Relaxed surfaces of MgNiGe2O6 (C2/c)

Miller indices refer to the conventional cell with roughly a = 9.7 Å, b = 9.0 Å, c = 5.2 Å, beta = 101.1°. A slab's termination, or an adsorbate's site, needn't be the most stable one. Unless it was free, the lattice is the bulk crystal's, which may come from another functional.

A (110) slab with H2O added as an adsorbate (16 Ge, 2 H, 8 Mg, 8 Ni and 49 O atoms), relaxed in r2SCAN+U with the first 24 atoms held:
83
Lattice="5.1527 0 0 1.782 12.9637 0 0 0 26.929" pbc="T T F"
O 4.115 2.202 5.909
O 5.004 8.686 5.913
Ni 4.793 3.875 6.52
O 5.571 5.776 6.541
Ni 5.686 10.358 6.52
O 6.464 12.256 6.539
Ge 3.994 0.845 6.93
Ge 4.885 7.328 6.933
O 1.354 3.354 7.244
O 2.245 9.836 7.25
O 2.261 0.572 7.477
O 3.152 7.052 7.479
Mg 2.047 5.184 7.651
Mg 2.938 11.664 7.653
O 3.797 4.303 8.176
O 4.69 10.788 8.175
Ge 1.41 1.968 8.269
Ge 2.302 8.448 8.272
O 4.883 1.317 8.488
O 5.774 7.8 8.491
O 1.11 5.159 9.492
O 1.999 11.642 9.493
Ge 4.574 4.571 9.685
Ge 5.463 11.052 9.686
O 2.161 2.247 9.789
O 3.053 8.727 9.793
Mg 3.864 1.426 10.435
O 3.691 5.986 10.357
Mg 4.75 7.903 10.449
O 4.58 12.468 10.358
O 4.665 3.295 10.864
Ge 2.01 5.724 10.949
O 5.556 9.773 10.863
Ge 2.898 12.203 10.951
O 0.364 0.713 11.377
O 1.255 7.194 11.376
Ni 1.283 2.504 11.611
Ni 2.175 8.981 11.619
O 2.099 4.395 12.069
O 2.998 10.875 12.072
O 3.04 1.706 12.361
O 3.925 8.183 12.383
Ni 3.854 3.6 12.821
Ni 4.755 10.076 12.819
O 4.762 5.395 13.08
O 5.68 11.869 13.06
Ge 3.142 0.378 13.481
Ge 4.005 6.864 13.522
O 0.475 2.806 13.566
O 1.362 9.284 13.575
Mg 1.272 4.676 13.991
Mg 2.183 11.149 13.994
O 1.461 0.114 14.077
O 2.313 6.586 14.08
O 2.969 3.839 14.644
O 3.894 10.351 14.648
Ge 0.576 1.53 14.742
Ge 1.428 8.002 14.752
O 4.04 0.943 14.941
O 4.894 7.427 14.987
O 5.409 4.749 15.939
O 6.342 11.281 15.948
Ge 3.72 4.128 16.16
O 2.227 8.297 16.237
Ge 4.66 10.636 16.156
O 1.345 1.792 16.257
Mg 3.105 0.925 16.774
Mg 3.928 7.439 16.919
O 2.864 5.512 16.959
O 3.807 12.033 16.953
O 3.783 2.747 17.198
O 4.725 9.279 17.211
Ge 1.134 5.231 17.489
Ge 2.078 11.752 17.496
O 4.734 0.324 17.906
Ni 0.35 2.223 17.908
O 5.589 6.765 17.908
Ni 1.269 8.646 17.924
O 1.022 3.89 18.54
O 2.006 10.393 18.53
O 3.055 8.037 18.901
H 3.251 8.993 19.031
H 3.088 7.573 19.742

A (110) slab (16 Ge, 8 Mg, 8 Ni and 48 O atoms), relaxed in r2SCAN+U with the first 24 atoms held:
80
Lattice="5.1527 0 0 1.782 12.9637 0 0 0 26.929" pbc="T T F"
O 4.115 2.202 5.909
O 5.004 8.686 5.913
Ni 4.793 3.875 6.52
O 5.571 5.776 6.541
Ni 5.686 10.358 6.52
O 6.464 12.256 6.539
Ge 3.994 0.845 6.93
Ge 4.885 7.328 6.933
O 1.354 3.354 7.244
O 2.245 9.836 7.25
O 2.261 0.572 7.477
O 3.152 7.052 7.479
Mg 2.047 5.184 7.651
Mg 2.938 11.664 7.653
O 3.797 4.303 8.176
O 4.69 10.788 8.175
Ge 1.41 1.968 8.269
Ge 2.302 8.448 8.272
O 4.883 1.317 8.488
O 5.774 7.8 8.491
O 1.11 5.159 9.492
O 1.999 11.642 9.493
Ge 4.574 4.571 9.685
Ge 5.463 11.052 9.686
O 2.161 2.247 9.789
O 3.053 8.728 9.791
Mg 3.863 1.425 10.437
O 3.691 5.986 10.356
Mg 4.754 7.906 10.439
O 4.58 12.468 10.357
O 4.666 3.293 10.862
O 5.557 9.774 10.863
Ge 2.009 5.721 10.95
Ge 2.898 12.203 10.951
O 0.364 0.712 11.377
O 1.256 7.193 11.377
Ni 1.285 2.502 11.614
Ni 2.176 8.984 11.616
O 2.105 4.393 12.071
O 2.996 10.875 12.072
O 3.039 1.703 12.365
O 3.931 8.184 12.367
Ni 3.86 3.594 12.822
Ni 4.751 10.076 12.823
O 4.78 5.384 13.06
O 5.671 11.866 13.06
Ge 3.137 0.375 13.486
Ge 4.027 6.856 13.488
O 0.478 2.803 13.574
O 1.369 9.285 13.575
Mg 1.281 4.67 13.999
Mg 2.172 11.152 14
O 1.455 0.109 14.08
O 2.345 6.591 14.081
O 2.982 3.849 14.647
O 3.874 10.331 14.648
Ge 0.571 1.525 14.751
Ge 1.462 8.007 14.751
O 4.036 0.938 14.945
O 4.926 7.418 14.946
O 5.413 4.778 15.947
O 6.305 11.261 15.948
Ge 3.733 4.13 16.167
Ge 4.624 10.613 16.168
O 1.346 1.792 16.261
O 2.237 8.274 16.261
Mg 3.098 0.915 16.786
Mg 3.989 7.397 16.786
O 2.883 5.527 16.957
O 3.774 12.009 16.959
O 3.789 2.743 17.192
O 4.681 9.225 17.191
Ge 1.15 5.251 17.505
Ge 2.041 11.733 17.506
O 4.724 0.321 17.897
Ni 0.35 2.222 17.917
O 5.616 6.803 17.895
Ni 1.242 8.704 17.917
O 1.031 3.893 18.526
O 1.923 10.376 18.526
